Relaxed surfaces of Nb2Ti2Bi5Ta15O54 (P1)

Miller indices refer to the conventional cell with roughly a = 15.9 Å, b = 7.5 Å, c = 8.2 Å, alpha = 90.0°, beta = 92.6°, gamma = 90.0°. A slab's termination, or an adsorbate's site, needn't be the most stable one. Unless it was free, the lattice is the bulk crystal's, which may come from another functional.

A (20-1) slab (10 Bi, 4 Nb, 108 O, 30 Ta and 4 Ti atoms), relaxed in r2SCAN with the first 54 atoms held:
156
Lattice="7.4902 0 0 -0.0249 22.3415 0 0 0 25.9289" pbc="T T F"
O 1.45 7.557 10.603
O 3.726 14.464 11.395
O 5.223 16.925 11.45
Bi 3.793 11.884 11.471
O 2.222 16.929 11.456
O 0.002 18.577 11.503
Ta 1.909 15.104 11.623
Ta 5.55 15.11 11.623
O 1.948 2.269 11.775
O 5.54 2.303 11.779
O 1.289 4.858 11.843
O 6.201 4.92 11.839
O 3.765 0.014 11.898
Ta 5.666 18.776 11.926
O 2.285 9.975 11.984
O 5.162 10.019 11.985
O 7.471 15.381 12.082
Ta 1.917 18.789 12.054
O 5.874 13.008 12.168
O 1.561 13.058 12.215
Ta 5.693 0.119 12.259
Ta 1.827 0.159 12.261
Nb 0.028 3.097 12.277
O 3.749 19.059 12.445
O 1.463 20.704 12.453
O 6.017 20.686 12.466
O 0.006 1.016 12.631
O 3.733 4.986 13.297
O 2.264 7.426 13.304
O 5.207 7.445 13.305
O -0.002 9.08 13.373
Bi 3.874 2.67 13.47
Ta 1.877 5.637 13.556
Ta 5.585 5.656 13.566
O 2.159 15.148 13.68
O 5.271 15.074 13.655
Ta 1.924 9.282 13.85
Ta 5.661 9.309 13.801
O 3.729 12.685 13.759
O 6.068 18.169 13.83
O 1.408 18.154 13.852
O 1.342 3.539 14.03
O 6.042 3.556 14.013
O 7.479 6.054 14.003
O 2.327 0.641 14.08
O 5.2 0.702 14.063
Nb 1.791 12.934 14.2
Ta 5.655 12.985 14.179
O 3.735 9.577 14.288
O 1.452 11.168 14.401
O 6 11.191 14.382
Bi 0.03 16.124 14.369
O 7.471 13.678 14.455
O 5.171 20.538 15.259
O 3.721 11.023 7.142
O 2.05 13.266 7.304
O 5.38 13.278 7.287
O 7.463 14.942 7.312
O 7.465 11.525 7.57
Bi 3.805 8.008 7.7
O 3.681 18.617 7.668
Ta 5.52 11.449 7.829
Ta 1.933 11.455 7.802
O 5.228 20.792 7.838
O 3.701 15.265 7.852
O 5.786 16.998 7.86
O 2.144 20.818 7.885
Ta 1.771 15.128 7.999
Ta 5.642 15.125 7.967
O 1.597 16.988 7.992
O 7.45 19.178 7.988
O 6.189 1.5 8.096
O 1.36 1.469 8.16
O 2.375 6.578 8.241
Ta 5.521 18.974 8.227
O 5.231 6.631 8.262
O 1.654 9.52 8.273
O 5.746 9.557 8.316
Nb 1.899 18.959 8.297
Bi 0.032 22.165 8.469
O 2.293 3.9 9.273
O 5.235 3.993 9.259
Bi 3.662 21.63 9.323
O 3.755 1.529 9.512
O 0.03 5.573 9.528
Ti 1.891 2.203 9.68
Ta 5.58 2.231 9.657
O 2.155 11.693 9.652
O 5.314 11.787 9.664
Ta 1.98 5.672 9.833
O 3.721 9.021 9.791
O 1.456 14.642 9.805
O 5.971 14.689 9.785
Ta 5.672 5.783 9.882
O 2.218 19.218 10.092
O 5.242 19.204 10.051
Ta 1.794 9.244 10.206
Ti 5.65 9.259 10.235
O 1.522 0.08 10.315
O 6.036 0.168 10.331
O -0.001 2.713 10.356
O 3.766 5.927 10.539
O 7.474 10.159 10.499
O 6.054 7.659 10.632
Bi 7.475 12.284 10.562
Bi 3.692 15.742 15.275
O 3.709 17.961 15.391
O 2.342 20.456 15.396
O 2.17 5.602 15.525
O 3.724 3.236 15.616
O 5.3 5.649 15.553
Ti 1.9 18.796 15.58
Ta 5.503 18.816 15.554
O 0.028 21.799 15.643
O 1.506 8.877 15.743
O 5.94 8.892 15.731
O -0.015 19.22 15.69
Ta 2.049 0.064 15.921
Ta 5.641 0.16 15.936
O 2.22 13.521 16.03
O 5.212 13.51 16.015
Ta 1.803 3.586 16.149
Ti 5.608 3.657 16.21
O 1.592 16.563 16.207
O 5.863 16.58 16.209
Bi 7.422 6.468 16.433
O 3.817 0.242 16.497
O 1.43 1.758 16.49
O 6.092 1.854 16.456
O 7.461 4.28 16.458
Nb 0.057 20.487 17.248
Bi 3.74 5.949 17.38
Ta 5.644 9.174 17.536
O 1.551 18.806 17.547
O 5.803 18.81 17.515
Ta 1.777 9.164 17.559
O 5.077 4.294 17.747
O 1.461 21.541 17.719
O 6.091 21.516 17.684
O 2.367 4.277 17.751
O 3.712 9.099 17.834
O 1.962 11.212 17.823
O 5.44 11.202 17.79
Ta 1.9 13.065 17.842
Ta 5.514 13.052 17.825
O 5.81 7.346 17.96
O 1.599 7.367 18.001
O 7.445 9.496 18.15
O 7.445 13.071 18.087
Ta 5.665 16.83 18.085
Ta 1.755 16.851 18.079
O 1.788 15.018 18.446
O 5.606 15.008 18.428
O 3.703 17.053 18.372
O 3.709 13.163 18.531
O 7.441 17.042 18.829

A (20-1) slab (10 Bi, 4 Nb, 108 O, 30 Ta and 4 Ti atoms), relaxed in r2SCAN with the first 53 atoms held:
156
Lattice="7.4902 0 0 -0.0249 22.3415 0 0 0 25.8025" pbc="T T F"
O 2.25 20.444 11.327
O 5.171 20.538 11.313
Bi 3.638 15.556 11.38
O -0.013 22.099 11.431
O 3.708 18.124 11.509
O 2.13 5.596 11.568
O 5.335 5.644 11.59
Ta 5.492 18.766 11.611
O 3.718 3.305 11.666
Ti 1.906 18.746 11.655
O 1.447 8.694 11.756
O 6.014 8.701 11.755
Ta 5.723 0.024 11.906
Ta 1.958 22.258 11.904
O 5.164 13.624 12.013
O 2.313 13.654 12.004
Ta 1.764 3.517 12.124
Ti 5.687 3.577 12.163
O 1.525 16.681 12.188
O 5.99 16.759 12.216
O 7.462 19.258 12.274
O 7.46 4.258 12.43
Bi 7.458 6.585 12.351
O 3.752 0.152 12.496
O 1.449 1.758 12.505
O 5.987 1.859 12.483
O 3.725 8.664 13.297
Bi 3.792 6.084 13.373
O 2.221 11.13 13.358
O 5.222 11.126 13.352
O 0 12.778 13.405
Ta 1.907 9.305 13.525
Ta 5.549 9.31 13.526
O 1.922 18.811 13.677
O 5.514 18.845 13.681
O 1.263 21.4 13.745
O 6.175 21.463 13.741
Ta 5.664 12.976 13.828
O 3.739 16.556 13.8
O 2.284 4.175 13.886
O 5.161 4.219 13.887
O 7.47 9.581 13.984
Ta 1.916 12.99 13.956
O 5.873 7.209 14.07
O 1.56 7.258 14.117
Ta 1.801 16.701 14.163
Ta 5.667 16.661 14.161
Nb 0.001 19.639 14.179
O 3.747 13.26 14.347
O 1.462 14.905 14.355
O 6.016 14.887 14.368
O 7.47 17.558 14.533
O 3.707 21.528 15.199
O 3.713 14.746 7.118
O 5.438 16.977 7.229
O 2.009 16.972 7.315
O 7.466 15.171 7.515
O 3.718 0.459 7.615
O -0.003 18.778 7.565
Bi 3.716 11.489 7.677
O 5.354 20.556 7.708
O 1.269 1.953 7.821
Ta 1.915 15.112 7.805
Ta 5.514 15.118 7.802
O 6.094 1.962 7.862
O 2.063 20.577 7.874
O 1.251 4.704 8.011
O 6.22 4.694 8.049
Ta 5.632 18.713 8.075
Ta 5.603 0.142 8.21
Ta 1.885 0.165 8.235
O 2.25 10.188 8.241
O 5.191 10.189 8.224
Ta 1.844 18.709 8.195
O 7.443 22.076 8.214
O 1.693 13.225 8.327
O 5.757 13.23 8.291
O 3.74 18.572 8.519
Nb 0.02 3.321 8.562
O 2.249 7.407 9.212
O 5.225 7.433 9.205
O 3.74 4.944 9.291
Bi 3.967 2.77 9.542
O -0.008 9.037 9.451
Ta 1.88 5.65 9.596
Ta 5.602 5.685 9.614
O 2.163 15.411 9.649
O 5.251 15.409 9.625
O 3.732 12.633 9.809
Ta 1.879 9.224 9.879
Ta 5.614 9.259 9.868
O 1.324 18.198 9.934
O 6.123 18.236 9.869
O 2.271 0.47 10.02
O 5.218 0.48 10.001
O 7.482 6.01 9.997
O 1.303 3.446 10.126
O 6.008 3.437 10.135
Ta 5.66 12.903 10.249
Nb 1.776 12.875 10.286
O 3.733 9.468 10.389
O 6.068 11.204 10.532
O 7.459 13.794 10.474
O 1.405 11.19 10.568
Bi 0.007 16.093 10.636
O 2.313 1.667 15.121
O 5.185 1.665 15.15
O 7.482 3.349 15.248
Bi 3.82 19.342 15.357
O 2.203 9.326 15.533
O 5.232 9.259 15.513
Ta 1.872 22.331 15.48
Ta 5.557 22.316 15.502
O 3.736 6.772 15.574
O 1.502 12.539 15.744
O 5.961 12.565 15.71
O 0.006 0.347 15.943
Ta 1.835 3.604 15.886
Ta 5.647 3.629 15.855
O 1.28 19.884 15.903
O 6.145 19.956 15.867
O 2.233 17.073 16.016
O 5.234 17.098 16.004
O 3.731 3.772 16.16
Nb 1.859 7.201 16.169
Ta 5.605 7.249 16.182
O 5.998 5.408 16.434
O 7.471 7.9 16.432
O 1.465 5.384 16.471
Bi 0.078 10.183 16.47
Bi 3.735 9.726 17.337
O 2.091 22.04 17.366
O 5.369 22.031 17.372
O 1.439 2.672 17.49
O 6.023 2.721 17.496
Ta 5.667 12.773 17.544
O 3.704 19.858 17.464
Ti 1.799 12.733 17.576
O 2.399 7.962 17.719
Ta 1.699 20.092 17.741
O 5.031 7.944 17.762
O 3.745 12.571 17.767
O 2.094 14.733 17.844
Ta 1.941 16.533 17.832
Ta 5.55 16.615 17.826
Ti 5.819 20.142 17.75
O 1.613 10.933 17.907
O 5.901 10.933 17.929
O 5.405 14.768 17.875
O -0.006 16.501 17.982
Bi 7.443 1.362 18.061
O 0.012 13.075 18.081
O -0.006 20.682 18.387
O 3.747 16.808 18.505
O 5.822 18.517 18.453
O 1.641 18.452 18.573

A (010) slab (10 Bi, 4 Nb, 108 O, 30 Ta and 4 Ti atoms), relaxed in r2SCAN with the first 66 atoms held:
156
Lattice="8.2357 0 0 -0.7387 15.8629 0 0 0 30.0179" pbc="T T F"
O 3.708 14.651 12.547
O 1.226 15.254 12.493
O 1.525 4.4 12.629
O 6.971 3.574 12.686
O 4.182 3.839 12.748
O 6.834 8.972 12.667
O 1.264 9.813 12.66
O 6.681 14.211 12.656
O 3.952 9.17 12.775
Ta 5.571 2.434 13.027
Nb 5.448 7.86 13.007
Ta 5.171 13.231 12.973
O 3.74 1.278 13.149
Ti 2.35 2.748 13.131
Ta -0.199 5.215 13.137
Ta 2.09 8.135 13.124
Ta -0.464 10.701 13.135
Ta 1.893 13.496 13.084
Ta 0.053 0.08 13.187
O 3.312 12.146 13.34
O 3.519 6.656 13.377
O 0.686 6.957 13.439
O 6.523 0.812 13.53
O 0.921 1.774 13.476
O 6.183 6.118 13.532
O 5.958 11.524 13.495
O 0.455 12.403 13.473
O 2.684 3.296 14.931
Bi 4.401 5.21 14.858
O 5.31 8.352 14.944
O 2.379 8.753 14.94
O -0.362 10.186 14.948
O 4.995 13.707 14.925
O 2.168 14.143 14.939
O 5.414 2.796 14.964
O -0.112 4.751 14.969
Bi 4.25 10.532 15.004
O -0.431 15.362 14.957
Bi 3.922 15.666 15.078
O 6.468 0.785 16.403
O 0.845 1.722 16.398
O 6.21 6.139 16.383
O 0.684 6.97 16.44
O 5.928 11.496 16.373
O 0.442 12.394 16.416
O 3.554 6.731 16.489
O 3.293 12.103 16.545
O 3.718 1.257 16.741
Ta 2.304 2.771 16.717
Ta 2.086 8.137 16.766
Ta 1.887 13.482 16.792
Ta 8.215 0.008 16.927
Ta 5.597 2.471 16.893
Ta 7.955 5.321 16.885
Ta 5.397 7.846 16.872
Ta 7.718 10.722 16.873
Ti 5.156 13.167 16.896
O 3.953 9.246 17.088
O 6.993 3.585 17.24
O 4.147 3.771 17.213
O 6.804 8.978 17.214
O 1.258 9.818 17.227
O 6.593 14.163 17.194
O 3.683 14.659 17.248
O 1.498 4.412 17.289
O 1.178 15.221 17.405
O 5.205 8.623 7.381
O 2.307 9.019 7.459
Bi 3.979 10.312 7.494
O 0.541 14.71 8.186
O 4.002 1.898 8.384
O 3.406 12.953 8.49
O 1.171 1.658 8.633
O 6.795 1.11 8.721
O 6.443 6.37 8.672
O 0.756 6.9 8.732
O 6.031 11.738 8.786
O 0.688 12.2 8.875
O 3.6 6.991 9.05
Ta 5.412 7.858 9.095
Ta 2.032 8.187 9.133
O 6.881 3.784 9.165
Ta 1.791 13.727 9.249
Ta 2.495 2.773 9.341
O 1.44 4.369 9.337
Ta 0.149 0.096 9.35
Ta 5.575 2.393 9.357
Ta 7.953 5.365 9.405
Ti 5.073 13.262 9.447
O 6.411 14.426 9.374
O 6.75 9.165 9.548
O 3.898 9.57 9.529
Ta 7.656 10.88 9.546
O 4.182 3.885 9.795
O 1.106 9.79 9.811
O 3.704 14.954 10.04
O 1.363 15.508 10.165
O 8.118 0.486 11.145
O 5.266 1.632 11.089
O 2.53 2.042 11.059
O 7.798 5.736 11.146
O 5.181 7.227 11.12
O 4.811 12.559 11.125
O 1.879 13.021 11.11
Bi 3.51 5.654 11.152
O 2.221 7.759 11.165
Nb 3.559 0.137 11.338
Bi 3.024 10.744 11.27
O 7.497 11.404 11.252
O 7.972 0.821 18.644
Nb 3.548 0.357 18.736
O 5.216 1.617 18.708
O 2.429 1.983 18.739
O 7.846 5.795 18.655
O 5.114 7.224 18.717
O 2.197 7.633 18.719
O 7.606 11.106 18.659
O 4.895 12.611 18.686
O 1.916 12.882 18.666
Bi 3.174 11.109 18.804
Bi 3.163 5.282 18.914
O 3.583 14.839 19.855
O 1.079 15.285 19.875
O 7.007 3.641 20.113
O 1.53 4.347 20.164
Ta 0.023 0.206 20.348
O 4.157 3.863 20.326
O 1.334 9.782 20.298
O 6.767 14.336 20.282
O 6.666 9.019 20.39
Nb 5.375 7.747 20.482
Ta 2.13 8.089 20.521
Ta 5.677 2.494 20.596
Ta 5.201 13.237 20.623
Ta 1.867 13.613 20.672
O 3.777 1.28 20.775
Ta -0.192 5.248 20.847
O 3.356 12.357 20.784
Ti 2.29 2.723 20.905
O 3.505 6.493 20.869
O 3.889 8.933 20.91
Ta -0.447 10.668 20.893
O 0.535 12.422 21.034
O 6.577 0.862 21.107
O 6.108 11.74 21.124
O 6.226 6.221 21.226
O 0.793 6.977 21.16
O 0.993 1.514 21.335
O 4.865 14.205 22.204
O 2.059 14.532 22.303
O 5.465 2.988 22.386
O -0.087 4.596 22.445
Bi 4.266 4.773 22.407
Bi 4.389 0.002 22.533
O 2.703 3.348 22.502
O -0.251 10.131 22.526

A (001) slab (10 Bi, 4 Nb, 108 O, 30 Ta and 4 Ti atoms), relaxed in r2SCAN with the first 71 atoms held:
156
Lattice="7.4902 0 0 -0.0272 15.88 0 0 0 31.3967" pbc="T T F"
O 5.168 14.604 12.283
O 2.261 3.911 12.391
O 5.204 3.925 12.377
O 2.219 9.362 12.368
O 5.22 9.355 12.367
O 2.247 14.551 12.362
O 1.445 6.535 13.079
O 6.011 6.538 13.073
O 6.064 11.949 13.061
O 1.404 11.955 13.087
O 6.199 1.137 13.244
O 1.287 1.098 13.293
Ta 1.905 8.25 13.825
Ta 5.547 8.254 13.822
Ti 1.903 13.644 13.834
Ta 5.489 13.624 13.789
Ta 1.875 2.886 13.878
Ta 5.583 2.906 13.871
O 7.477 3.497 13.874
O 7.467 8.776 13.933
O 7.458 14.445 13.876
O 3.722 7.649 14.143
O 3.731 2.255 14.183
O 3.704 13.114 14.193
Nb 0.025 0.226 14.884
Bi 0.026 10.963 14.932
Bi 7.456 5.546 15.034
O 5.511 15.202 15.132
O 2.128 4.3 15.232
O 5.333 4.349 15.212
O 5.268 9.727 15.222
O 2.155 9.795 15.184
O 1.919 15.176 15.154
O 1.34 1.816 15.744
O 6.04 1.815 15.72
O 5.871 7.234 15.738
O 1.558 7.302 15.733
O 1.522 12.638 15.715
O 5.987 12.712 15.677
Bi 3.872 0.816 16.006
Bi 3.634 11.282 15.997
Bi 3.789 5.96 16.094
O -0.024 14.959 16.656
O 7.458 4.03 16.802
O 7.468 9.371 16.791
O 3.736 13.741 16.898
O 3.715 2.822 16.986
Ta 1.798 14.107 17.037
Ta 1.762 3.303 17.14
Ti 5.685 3.373 17.122
O 3.725 8.187 17.052
Ta 5.652 8.699 17.115
Ta 5.664 14.078 17.065
Nb 1.788 8.681 17.167
O 2.281 5.046 17.847
O 5.159 5.077 17.816
O 5.16 10.442 17.848
O 2.309 10.456 17.82
O 2.298 15.773 17.913
O 5.171 15.801 17.856
O 1.459 13.033 18.489
O 6.013 13.03 18.511
O 5.984 2.446 18.604
O 1.449 7.634 18.603
O 5.996 7.635 18.573
O 1.447 2.394 18.694
O 0.01 0.25 19.44
O -0.006 5.464 19.446
O -0.003 10.894 19.413
Ta 5.721 0.78 19.566
Ta 5.661 11.34 19.553
O 5.432 7.488 7.424
O 2.148 7.618 7.412
O 1.978 12.753 7.425
O 5.389 12.8 7.406
Bi 3.673 0.528 7.931
O 4.825 2.241 7.896
Bi 3.768 6.226 7.855
Bi 3.684 11.479 7.892
O 2.237 2.096 7.969
O 7.311 3.529 8.301
O 7.441 14.324 8.491
O -0.002 8.893 8.565
Ta 1.683 13.713 9.005
Ta 5.688 13.736 8.987
Ti 5.711 3.193 9.109
Nb 1.768 8.427 9.056
Ta 5.719 8.381 9.072
Ta 1.398 3.154 9.208
O 3.689 13.212 9.231
O 3.778 7.779 9.337
O 2.317 10.205 9.53
O 5.191 10.176 9.538
O 5.104 15.56 9.484
O 2.334 4.72 9.567
O 5.112 4.848 9.571
O 2.275 15.528 9.558
O 1.407 7.193 10.381
O 6.157 7.24 10.445
O 1.3 12.61 10.382
O 6.095 12.625 10.363
O 5.966 2.098 10.495
O 1.352 2.051 10.658
O 0.019 4.904 11.108
O 7.446 15.695 11.137
O 0.001 10.402 11.213
Ta 5.728 0.415 11.409
Ta 1.963 5.629 11.443
Ta 5.739 5.564 11.39
Ta 5.707 10.957 11.366
Ta 1.938 0.336 11.494
O 3.76 6.049 11.516
Ta 1.928 11.051 11.458
O 3.747 11.494 11.494
O 3.723 0.89 11.567
O 3.74 11.998 19.605
Ta 1.991 0.725 19.698
Ta 5.59 5.818 19.69
Ta 1.876 5.909 19.651
O 3.735 6.48 19.691
Ta 1.93 11.493 19.695
O 3.739 1.355 19.807
O 5.013 14.953 20.408
O 5.099 9.73 20.487
O 2.374 9.765 20.488
O 2.418 4.332 20.643
O 2.275 14.942 20.572
O 5.288 4.291 20.752
O 6.116 1.418 21.37
O 1.45 6.839 21.377
O 6.047 6.833 21.377
O 1.474 12.248 21.4
O 5.881 12.191 21.381
O 1.395 1.513 21.526
O -0.01 9.231 21.606
O 7.362 14.468 21.659
O 0.108 3.949 21.849
Ta 1.957 8.629 21.873
Ta 5.51 8.585 21.874
Ta 5.357 13.983 21.896
Ti 1.81 14.067 22.024
Ta 2.088 3.243 22.105
Ta 5.735 3.188 22.345
O 3.726 8.13 22.357
O 3.593 13.667 22.539
O 3.877 2.744 22.562
Nb 7.317 0.329 22.859
Bi 7.462 10.78 23.117
Bi 0.137 5.546 23.256
O 5.779 15.19 23.4
O 1.364 15.359 23.427
O 5.853 9.438 23.531
O 1.634 9.494 23.52
O 6.891 1.975 23.609
O 1.828 4.262 23.655
O 5.809 4.512 23.673

A (101) slab (10 Bi, 4 Nb, 108 O, 30 Ta and 4 Ti atoms), relaxed in r2SCAN with the first 74 atoms held:
156
Lattice="7.4902 0 0 -0.0283 18.2255 0 0 0 29.9759" pbc="T T F"
O 1.486 4.391 12.06
O 6.04 4.399 12.081
O 0.005 0.357 12.198
O -0.015 12.025 12.246
O 5.87 16.201 12.222
O 1.557 16.259 12.188
Bi 7.455 14.377 12.357
Ta 1.874 11.481 12.526
Ta 5.582 11.497 12.51
O 2.336 1.79 12.626
O 5.188 1.79 12.658
O 6.198 9.635 12.75
O 1.285 9.622 12.811
Nb 1.786 18.137 12.845
Ta 5.651 18.13 12.79
O 5.194 7.047 12.981
O 3.724 17.644 12.965
O 2.273 7.035 13.075
O 3.73 11.056 13.082
O 2.127 13.355 13.096
O 5.332 13.389 13.056
Bi 3.788 15.225 13.116
O 3.771 3.938 13.641
O 0.024 2.9 13.85
Ta 5.688 3.361 13.773
Ta 1.939 3.488 13.795
O -0.006 7.625 14.474
Nb 0.024 9.562 14.624
O 7.457 13.822 14.618
O 5.995 17.838 14.572
O 1.448 17.851 14.599
O 1.338 11.369 14.674
O 6.039 11.357 14.653
Ti 1.929 6.891 14.799
Ta 5.515 6.853 14.767
O 1.43 5.046 14.894
O 6.09 5.029 14.874
O 2.28 15.2 15.092
O 5.158 15.214 15.05
Ta 1.761 13.326 15.248
Ti 5.684 13.38 15.2
O 1.945 8.854 15.285
O 5.537 8.867 15.253
O 3.714 12.828 15.328
O 2.245 2.408 15.423
O 5.246 2.401 15.425
O 3.73 6.581 15.358
Bi 3.87 10.595 15.358
O 3.731 17.31 16.1
Ta 5.657 16.769 16.226
O -0.007 16.295 16.33
Ta 1.919 16.808 16.265
O 0.002 9.339 16.723
O 1.548 6.843 16.931
O 6.013 6.891 16.863
O 5.983 13.222 16.941
Bi 0.052 4.994 16.989
O 1.446 13.216 17.045
O 0.003 2.591 17.084
Ta 1.931 2.074 17.225
Ta 5.573 2.076 17.22
O 1.471 0.206 17.333
O 6.038 0.206 17.326
Ta 1.824 8.75 17.447
O 5.197 10.632 17.414
O 3.762 8.36 17.488
Ta 5.69 8.737 17.486
O 2.324 10.631 17.477
O 2.181 4.066 17.741
O 3.749 1.681 17.78
O 5.294 4.022 17.805
Bi 3.66 5.76 17.795
O 2.259 15.78 17.904
O 5.202 15.786 17.886
O 1.928 7.608 7.351
O 7.201 9.265 7.46
O 2.063 11.102 7.854
O 5.251 11.355 7.852
Ta 1.484 9.299 8.039
O 4.036 8.759 8.146
O 2.166 16.529 8.173
O 5.172 16.884 8.173
Bi 3.605 6.721 8.333
Ti 5.607 9.688 8.303
O 3.625 13.278 8.676
O 7.416 12.524 8.81
Ta 1.83 12.654 9.103
Ta 5.461 12.827 9.116
O 0.021 5.017 9.613
O 1.667 2.765 9.785
O 5.881 2.8 9.797
O 1.439 9.139 9.846
O 5.965 14.51 9.784
Ta 5.464 16.427 9.815
Ta 1.909 16.272 9.863
O 7.448 16.882 9.895
Bi 0.03 0.892 9.99
O 3.755 4.427 10.004
O 6.005 9.448 10.029
O 1.455 14.336 9.984
O 2.307 6.593 10.114
O 5.283 6.643 10.068
Ta 1.755 4.556 10.292
Ta 5.745 4.566 10.306
O 3.716 15.922 10.535
O 2.16 0.06 10.556
O 5.324 0.077 10.651
Bi 3.677 1.706 10.678
O 2.204 11.696 10.67
O 5.13 11.923 10.705
Ta 5.704 8.054 11.348
O 3.723 8.638 11.369
O 0.015 7.531 11.487
Ta 1.942 8.043 11.481
O 3.709 12.774 18.491
Ta 5.653 12.208 18.58
O 7.465 11.656 18.668
Ta 1.921 12.225 18.723
O 5.832 2 19.341
O 0.008 4.392 19.32
O 5.972 8.443 19.307
O 1.49 8.494 19.272
O 0.015 16.146 19.273
O 1.673 2.055 19.355
Bi 7.463 0.121 19.466
O 2.301 5.927 19.75
Ta 1.958 15.654 19.686
O 6.046 13.641 19.814
Ta 5.581 15.646 19.763
O 1.319 13.773 19.923
Bi 3.724 1.157 20.041
O 5.236 5.855 19.987
Ta 5.725 3.923 20.1
Nb 1.808 4.04 20.12
O 5.014 11.069 20.112
O 3.754 3.431 20.166
O 5.432 17.507 20.194
O 2.258 11.171 20.261
O 3.755 15.31 20.29
O 2.019 17.472 20.264
Ta 5.654 7.518 20.936
Ta 1.806 7.631 20.937
O -0.006 6.967 21.289
O 3.709 7.546 21.29
O 7.348 11.192 21.502
Nb 7.256 13.398 21.643
O 6.806 15.185 21.568
O 6.109 3.591 21.755
O 1.506 4.001 21.8
Ta 5.345 10.923 21.894
O 1.57 9.113 21.997
Ti 1.772 11.054 21.954
O 5.759 9.035 22.105
O 1.326 12.9 22.534
O 3.576 10.945 22.59
O 5.741 12.729 22.574
